Relaxed crystal structures

BaCu2Se2 (Pnma), relaxed in r2SCAN+rVV10:
{"group": "Pnma", "cell": {"a": 9.5, "b": 4.181, "c": 10.747}, "sites": [["Ba", "4c", 0.2411, 0.25, 0.1766], ["Cu", "4c", 0.0559, 0.25, 0.887], ["Cu", "4c", 0.0783, 0.25, 0.457], ["Se", "4c", 0.3416, 0.25, 0.4603], ["Se", "4c", 0.4778, 0.25, 0.8311]]}

BaGe2P2 (P42mc), relaxed in r2SCAN+rVV10:
{"group": "P4_2mc", "cell": {"a": 7.613, "c": 8.473}, "sites": [["Ba", "2a", 0, 0, 0], ["Ba", "2c", 0, 0.5, 0.0273], ["Ge", "4e", 0.1664, 0.5, 0.6156], ["Ge", "4e", 0.3321, 0.5, 0.367], ["P", "8f", 0.2338, 0.2488, 0.7577]]}

BaBe2N2 (I4/mcm), relaxed in r2SCAN+rVV10:
{"group": "I4/mcm", "cell": {"a": 5.639, "c": 8.386}, "sites": [["Ba", "4a", 0, 0, 0.25], ["Be", "8h", 0.1284, 0.6284, 0], ["N", "8h", 0.3336, 0.8336, 0]]}

BaCu2O2 (I41/amd), relaxed in r2SCAN+rVV10:
{"group": "I4_1/amd", "origin": 2, "cell": {"a": 5.685, "c": 10.027}, "sites": [["Ba", "4a", 0, 0.75, 0.125], ["Cu", "8d", 0, 0, 0.5], ["O", "8e", 0, 0.25, 0.136]]}

BaMg2P2 (P-3m1), relaxed in r2SCAN+rVV10:
{"group": "P-3m1", "cell": {"a": 4.352, "c": 7.575}, "sites": [["Ba", "1a", 0, 0, 0], ["Mg", "2d", "1/3", "2/3", 0.3774], ["P", "2d", "1/3", "2/3", 0.7229]]}

BaAg2Te2 (Pnma), relaxed in r2SCAN+rVV10:
{"group": "Pnma", "cell": {"a": 10.936, "b": 4.614, "c": 11.793}, "sites": [["Ag", "4c", 0.0575, 0.25, 0.0825], ["Ag", "4c", 0.0586, 0.25, 0.5465], ["Ba", "4c", 0.257, 0.25, 0.8074], ["Te", "4c", 0.3156, 0.25, 0.5192], ["Te", "4c", 0.4768, 0.25, 0.1887]]}

BaGa2As2 (P21/c), relaxed in r2SCAN+rVV10:
{"group": "P2_1/c", "cell": {"a": 7.492, "b": 9.892, "c": 7.612, "beta": 115.44}, "sites": [["Ba", "4e", 0.0851, 0.101, 0.2802], ["Ga", "4e", 0.438, 0.0133, 0.7592], ["Ga", "4e", 0.4449, 0.7097, 0.8696], ["As", "4e", 0.235, 0.6808, 0.049], ["As", "4e", 0.288, 0.1113, 0.9693]]}

BaCu2Te2 (Pnma), relaxed in r2SCAN+rVV10:
{"group": "Pnma", "cell": {"a": 10.052, "b": 4.425, "c": 11.447}, "sites": [["Ba", "4c", 0.2418, 0.25, 0.1773], ["Cu", "4c", 0.0541, 0.25, 0.8871], ["Cu", "4c", 0.0749, 0.25, 0.4558], ["Te", "4c", 0.3399, 0.25, 0.4612], ["Te", "4c", 0.4769, 0.25, 0.8307]]}

BaIn2P2 (P21/m), relaxed in r2SCAN+rVV10:
{"group": "P2_1/m", "cell": {"a": 10.02, "b": 4.187, "c": 13.04, "beta": 95.27}, "sites": [["Ba", "2e", 0.0523, 0.25, 0.3436], ["Ba", "2e", 0.6593, 0.25, 0.9104], ["In", "2e", 0.0519, 0.25, 0.9039], ["In", "2e", 0.2718, 0.25, 0.7823], ["In", "2e", 0.4543, 0.25, 0.3367], ["In", "2e", 0.6872, 0.25, 0.4673], ["P", "2e", 0.1086, 0.25, 0.1046], ["P", "2e", 0.1754, 0.25, 0.5884], ["P", "2e", 0.5781, 0.25, 0.1631], ["P", "2e", 0.7034, 0.25, 0.6669]]}

BaCu2S2 (I4/mmm), relaxed in r2SCAN+rVV10:
{"group": "I4/mmm", "cell": {"a": 3.867, "c": 12.573}, "sites": [["Ba", "2a", 0, 0, 0], ["Cu", "4d", 0, 0.5, 0.25], ["S", "4e", 0, 0, 0.3603]]}

BaCu2S2 (Pnma), relaxed in r2SCAN+rVV10:
{"group": "Pnma", "cell": {"a": 9.169, "b": 4.006, "c": 10.308}, "sites": [["Ba", "4c", 0.2395, 0.25, 0.1755], ["Cu", "4c", 0.0564, 0.25, 0.8849], ["Cu", "4c", 0.083, 0.25, 0.456], ["S", "4c", 0.3438, 0.25, 0.4585], ["S", "4c", 0.48, 0.25, 0.8334]]}

BaZn2As2 (Pnma), relaxed in r2SCAN+rVV10:
{"group": "Pnma", "cell": {"a": 9.951, "b": 4.234, "c": 10.824}, "sites": [["Ba", "4c", 0.2466, 0.25, 0.3268], ["Zn", "4c", 0.0481, 0.25, 0.6177], ["Zn", "4c", 0.0989, 0.25, 0.0503], ["As", "4c", 0.3508, 0.25, 0.0402], ["As", "4c", 0.4782, 0.25, 0.6596]]}

BaCd2As2 (P-3m1), relaxed in r2SCAN+rVV10:
{"group": "P-3m1", "cell": {"a": 4.521, "c": 7.682}, "sites": [["Ba", "1a", 0, 0, 0], ["Cd", "2d", "1/3", "2/3", 0.3709], ["As", "2d", "1/3", "2/3", 0.7369]]}
